Relaxed structures: P63/mmc TaS2(0001) on Pnnm NiSb2(110)

10 cells of TaS2(0001) on 3 of NiSb2(110), with [5-4-10] along [1-11]; the film is strained by +2.7% and −4.2% in the plane and +0.4% along its normal. The learned potential PET-MAD placed the film on the substrate, for up to three pairs of terminations. DFT then relaxed up to 6 Å on each side of the interface, with the rest of the substrate held and the rest of the film rigid, and the same atoms of each slab alone.

The interface (18 Ni, 40 S, 36 Sb and 20 Ta atoms), relaxed in r2SCAN+rVV10:
114
Lattice="3.848 8.1468 0 -7.6959 8.1468 0 0 0 35.84" pbc="T T F"
Sb -3.85 5.567 7.009
Sb -0.002 5.567 7.009
Sb -3.85 13.713 7.009
Sb 0 2.661 7.625
Sb -3.848 10.808 7.625
Sb 0 10.808 7.625
Sb -5.775 8.121 8.528
Sb -1.927 8.121 8.528
Sb 1.921 8.121 8.528
Ni -1.924 2.464 9.328
Ni -3.851 6.562 9.302
Ni -0.003 6.562 9.302
Ni -5.772 10.611 9.328
Ni -1.924 10.611 9.328
Ni -3.851 14.709 9.302
Sb -1.925 4.962 9.72
Sb 1.922 4.962 9.72
Sb -1.925 13.109 9.72
Sb 0.002 2.209 10.919
Sb -3.846 10.356 10.919
Sb 0.002 10.356 10.919
Sb -3.848 7.582 11.556
Sb 0 7.582 11.556
Sb -3.848 15.729 11.556
Sb -1.924 4.888 12.681
Sb 1.924 4.888 12.681
Sb -1.924 13.035 12.681
Ni -1.971 7.343 13.24
Ni 1.944 7.377 13.218
Ni 0.012 3.302 13.263
Ni -5.782 7.362 13.257
Ni -3.847 11.449 13.253
Ni 0.004 11.448 13.319
Sb -5.772 9.845 13.8
Sb -1.942 9.829 13.818
Sb 1.937 9.866 13.853
Sb -0.001 7.052 14.755
Sb -3.902 7.064 14.934
Sb -3.859 15.287 14.907
Sb 0.081 4.275 15.608
Sb -3.853 12.432 15.589
Sb -3.8 4.228 15.736
Sb -5.815 9.821 16.642
Sb -2.001 9.704 16.663
Sb 1.899 9.895 16.735
Ni 0.009 8.214 16.913
Ni -1.99 12.086 17.202
Ni -0.035 0.115 17.253
Ni -1.721 4.206 17.342
Ni -4.043 8.141 17.304
Ni -5.707 12.225 17.274
Sb 1.867 6.594 17.433
Sb -5.936 6.404 17.504
Sb -1.928 6.686 17.473
S -5.368 11.783 19.512
S 0.033 0.978 19.551
S -0.822 4.313 19.564
S -4.467 8.428 19.606
S -2.242 11.021 19.597
S -3.83 5.196 19.735
S 0.783 10.041 19.67
S -1.483 7.577 19.805
S -2.991 14.168 19.844
S 1.574 6.817 19.87
Ta 0.539 2.937 21.087
Ta -4.075 10.372 21.108
Ta -2.555 3.753 21.243
Ta -6.321 7.953 21.245
Ta -0.997 9.579 21.235
Ta -0.259 6.119 21.308
Ta -3.317 7.032 21.32
Ta 2.09 8.764 21.268
Ta -1.723 12.746 21.34
Ta -4.845 13.497 21.309
S -5.402 11.636 22.721
S 0.062 1.146 22.756
S -0.724 4.255 22.759
S 1.578 6.815 22.802
S -1.465 7.643 22.791
S -4.536 8.525 22.763
S 0.778 10.06 22.831
S -2.336 10.875 22.778
S -3.042 14.207 22.818
S -3.779 5.166 22.868
S -1.221 2.594 25.742
S 1.088 5.038 25.742
S -1.99 5.852 25.742
S -5.069 6.667 25.742
S 3.397 7.482 25.742
S 0.319 8.296 25.742
S -2.76 9.111 25.742
S -5.838 9.926 25.742
S -0.451 11.555 25.742
S -3.529 12.37 25.742
Ta 0.579 3.159 27.296
Ta -2.5 3.973 27.296
Ta -0.191 6.417 27.296
Ta -3.269 7.232 27.296
Ta -6.348 8.047 27.296
Ta 2.118 8.861 27.296
Ta -0.96 9.676 27.296
Ta -4.039 10.491 27.296
Ta -1.73 12.935 27.296
Ta -4.808 13.749 27.296
S -1.223 2.591 28.86
S 1.085 5.035 28.86
S -1.993 5.849 28.86
S -5.071 6.664 28.86
S 3.394 7.479 28.86
S 0.316 8.293 28.86
S -2.763 9.108 28.86
S -5.841 9.923 28.86
S -0.454 11.552 28.86
S -3.532 12.367 28.86

The strained slab of P63/mmc TaS2(0001) alone (40 S and 20 Ta atoms), relaxed in r2SCAN+rVV10:
60
Lattice="3.848 8.1468 0 -7.6959 8.1468 0 0 0 22.4" pbc="T T F"
S 0.021 1.138 6.59
S -0.748 4.397 6.59
S -3.827 5.212 6.59
S 1.56 6.841 6.59
S -1.518 7.656 6.59
S -4.596 8.47 6.59
S 0.791 10.1 6.59
S -2.288 10.914 6.59
S -5.366 11.729 6.59
S -3.057 14.173 6.59
Ta 0.522 3.005 8.156
Ta -2.557 3.82 8.156
Ta -0.248 6.264 8.156
Ta -3.326 7.078 8.156
Ta -6.404 7.893 8.156
Ta 2.061 8.708 8.156
Ta -1.017 9.522 8.156
Ta -4.096 10.337 8.156
Ta -1.787 12.781 8.156
Ta -4.865 13.596 8.156
S 0.022 1.134 9.715
S -0.748 4.393 9.715
S -3.826 5.207 9.715
S 1.561 6.837 9.715
S -1.517 7.651 9.715
S -4.596 8.466 9.715
S 0.792 10.095 9.715
S -2.287 10.91 9.715
S -5.365 11.725 9.715
S -3.056 14.169 9.715
S -1.264 2.584 12.7
S 1.045 5.028 12.7
S -2.033 5.843 12.7
S -5.112 6.657 12.7
S 3.354 7.472 12.7
S 0.275 8.287 12.7
S -2.803 9.101 12.7
S -5.881 9.916 12.7
S -0.494 11.546 12.7
S -3.573 12.36 12.7
Ta 0.536 3.149 14.254
Ta -2.543 3.964 14.254
Ta -0.234 6.408 14.254
Ta -3.312 7.222 14.254
Ta -6.391 8.037 14.254
Ta 2.075 8.852 14.254
Ta -1.004 9.666 14.254
Ta -4.082 10.481 14.254
Ta -1.773 12.925 14.254
Ta -4.852 13.74 14.254
S -1.267 2.581 15.819
S 1.042 5.025 15.819
S -2.036 5.84 15.819
S -5.115 6.654 15.819
S 3.351 7.469 15.819
S 0.273 8.284 15.819
S -2.806 9.098 15.819
S -5.884 9.913 15.819
S -0.497 11.543 15.819
S -3.575 12.357 15.819

The interface (18 Ni, 40 S, 36 Sb and 20 Ta atoms), relaxed in r2SCAN+rVV10:
114
Lattice="3.848 8.1468 0 -7.6959 8.1468 0 0 0 35.84" pbc="T T F"
Sb -0.001 2.185 6.753
Sb -3.849 10.332 6.753
Sb -0.001 10.332 6.753
Sb -5.772 8.062 7.584
Sb -1.924 8.062 7.584
Sb 1.924 8.062 7.584
Ni -1.923 2.378 8.42
Ni -3.848 6.499 8.445
Ni 0 6.499 8.445
Ni -5.771 10.525 8.42
Ni -1.923 10.525 8.42
Ni -3.848 14.646 8.445
Sb -1.924 4.88 8.735
Sb 1.924 4.88 8.735
Sb -1.924 13.027 8.735
Sb 0.003 2.205 10.021
Sb -3.845 10.352 10.021
Sb 0.003 10.352 10.021
Sb -3.849 7.58 10.642
Sb -0.001 7.58 10.642
Sb -3.849 15.727 10.642
Sb -1.923 4.877 11.654
Sb 1.925 4.877 11.654
Sb -1.923 13.024 11.654
Ni 0 3.283 12.31
Ni -5.772 7.357 12.31
Ni -1.924 7.357 12.31
Ni 1.924 7.357 12.31
Ni -3.848 11.43 12.31
Ni 0 11.43 12.31
Sb -5.782 9.834 12.852
Sb -1.931 9.841 12.902
Sb 1.923 9.839 12.928
Sb 0.002 7.125 13.973
Sb -3.85 7.164 14.024
Sb -3.861 15.287 13.991
Sb -3.836 4.38 14.573
Sb 0.041 4.351 14.579
Sb -3.848 12.505 14.582
Sb -5.831 9.648 15.736
Sb -1.791 9.695 15.803
Sb 1.898 9.689 15.85
Ni -1.902 4.125 16.202
Ni -5.752 12.191 16.225
Ni -1.928 12.266 16.204
Ni 0.054 8.033 16.267
Ni -3.84 8.162 16.314
Ni -3.883 16.202 16.295
Sb 1.927 6.488 17.029
Sb -5.79 6.559 17.016
Sb -1.907 6.594 16.958
Sb -3.82 11.059 17.546
Sb -0.021 3.235 17.622
Sb 0.019 11.778 17.684
S 0.353 1.001 19.907
S -3.503 5.073 19.948
S 1.898 6.704 19.896
S -1.203 7.517 19.894
S -4.267 8.352 19.93
S 1.1 9.969 19.891
S -2.706 14.05 19.919
S -0.415 4.292 19.995
S -1.974 10.775 19.954
S -5.053 11.6 20.003
Ta -2.222 3.658 21.515
Ta 0.087 6.21 21.49
Ta -2.978 7.011 21.504
Ta -6.049 7.798 21.501
Ta 2.412 8.6 21.454
Ta -0.679 9.359 21.474
Ta -1.482 12.661 21.517
Ta -4.513 13.495 21.506
Ta 0.849 2.821 21.551
Ta -3.766 10.162 21.554
S -0.414 4.295 23.033
S -3.49 5.095 23.019
S 1.9 6.731 23.029
S 1.11 9.956 23.036
S -1.945 10.777 23.048
S 0.326 0.985 23.073
S -1.186 7.534 23.07
S -4.275 8.325 23.097
S -5.036 11.62 23.062
S -2.722 14.062 23.055
S -0.905 2.496 26.006
S 1.403 4.94 26.006
S -1.675 5.755 26.006
S -4.753 6.57 26.006
S 0.634 8.199 26.006
S -2.445 9.014 26.006
S -5.523 9.828 26.006
S -0.136 11.458 26.006
S -3.214 12.272 26.006
S -3.984 15.531 26.006
Ta 0.894 3.061 27.56
Ta -2.185 3.876 27.56
Ta 0.124 6.32 27.56
Ta -2.954 7.134 27.56
Ta -6.033 7.949 27.56
Ta 2.433 8.764 27.56
Ta -0.645 9.579 27.56
Ta -3.724 10.393 27.56
Ta -1.415 12.837 27.56
Ta -4.493 13.652 27.56
S -0.908 2.493 29.124
S 1.401 4.937 29.124
S -1.678 5.752 29.124
S -4.756 6.566 29.124
S 0.631 8.196 29.124
S -2.447 9.011 29.124
S -5.526 9.825 29.124
S -0.139 11.455 29.124
S -3.217 12.269 29.124
S -3.987 15.528 29.124

The interface (18 Ni, 40 S, 36 Sb and 20 Ta atoms), relaxed in r2SCAN+rVV10:
114
Lattice="3.848 8.1468 0 -7.6959 8.1468 0 0 0 35.84" pbc="T T F"
Sb -1.926 3.24 6.805
Sb -5.774 11.387 6.805
Sb -1.926 11.387 6.805
Ni -0.003 1.693 7.387
Ni -3.851 9.839 7.387
Ni -0.003 9.839 7.387
Ni -1.925 5.647 7.468
Ni 1.923 5.647 7.468
Ni -1.925 13.793 7.468
Sb -5.774 8.177 7.654
Sb -1.926 8.177 7.654
Sb 1.922 8.177 7.654
Sb -3.848 5.512 8.947
Sb 0 5.512 8.947
Sb -3.848 13.659 8.947
Sb 0 2.738 9.61
Sb -3.848 10.885 9.61
Sb 0 10.885 9.61
Sb -5.772 8.16 10.557
Sb -1.924 8.16 10.557
Sb 1.924 8.16 10.557
Ni -3.848 6.568 11.246
Ni 0 6.568 11.246
Ni -3.848 14.714 11.246
Ni -1.925 2.477 11.275
Ni -5.773 10.624 11.275
Ni -1.925 10.624 11.275
Sb -1.924 4.962 11.82
Sb 1.924 4.962 11.82
Sb -1.924 13.109 11.82
Sb -0.004 10.347 12.916
Sb -0.007 2.266 12.97
Sb -3.861 10.407 12.966
Sb -3.845 15.772 13.546
Sb -3.847 7.612 13.574
Sb 0.025 7.588 13.582
Sb -1.942 4.934 14.709
Sb 1.953 4.908 14.735
Sb -1.887 13.085 14.655
Ni -5.794 7.419 15.135
Ni 0 11.46 15.131
Ni 0.053 3.336 15.231
Ni -1.923 7.428 15.207
Ni 1.964 7.392 15.219
Ni -3.859 11.458 15.236
Sb -1.899 9.922 15.771
Sb 1.926 9.923 15.759
Sb -5.78 9.891 16.035
Sb -3.885 7.341 16.837
Sb 0.032 7.224 16.883
Sb -3.836 15.562 16.893
Sb -0.484 4.426 17.425
Sb -4.061 4.451 17.386
Sb -3.236 12.66 17.353
S -1.491 2.03 19.824
S -2.995 8.525 19.837
S -6.087 9.337 19.811
S 0.825 4.441 19.864
S -2.267 5.286 19.923
S -5.308 6.106 19.89
S 3.147 6.92 19.85
S 0.073 7.719 19.854
S -0.712 10.981 19.878
S -3.776 11.793 19.858
Ta 0.325 2.518 21.401
Ta -2.74 3.375 21.449
Ta -0.442 5.879 21.449
Ta -6.614 7.508 21.425
Ta 1.88 8.307 21.409
Ta -1.218 9.09 21.42
Ta -4.297 9.873 21.391
Ta -1.972 12.373 21.443
Ta -5.049 13.213 21.408
Ta -3.51 6.713 21.468
S 0.835 4.43 22.932
S -3.802 11.774 22.939
S -1.468 2.005 22.985
S -2.24 5.266 22.995
S -5.33 6.093 22.984
S 3.144 6.897 22.979
S 0.084 7.723 22.982
S -3.003 8.558 23.003
S -6.079 9.349 22.979
S -0.715 10.968 22.986
S -0.22 0.519 25.907
S -0.99 3.778 25.907
S -4.068 4.593 25.907
S 1.319 6.222 25.907
S -1.759 7.037 25.907
S -4.838 7.851 25.907
S 0.55 9.481 25.907
S -2.529 10.295 25.907
S -5.607 11.11 25.907
S -3.299 13.554 25.907
Ta 0.289 2.398 27.461
Ta -2.789 3.213 27.461
Ta -0.48 5.657 27.461
Ta -3.559 6.472 27.461
Ta -6.637 7.286 27.461
Ta 1.829 8.101 27.461
Ta -1.25 8.916 27.461
Ta -4.328 9.73 27.461
Ta -2.019 12.174 27.461
Ta -5.098 12.989 27.461
S -0.217 0.522 29.026
S -0.987 3.781 29.026
S -4.065 4.596 29.026
S 1.322 6.225 29.026
S -1.756 7.04 29.026
S -4.835 7.854 29.026
S 0.552 9.484 29.026
S -2.526 10.298 29.026
S -5.604 11.113 29.026
S -3.296 13.557 29.026
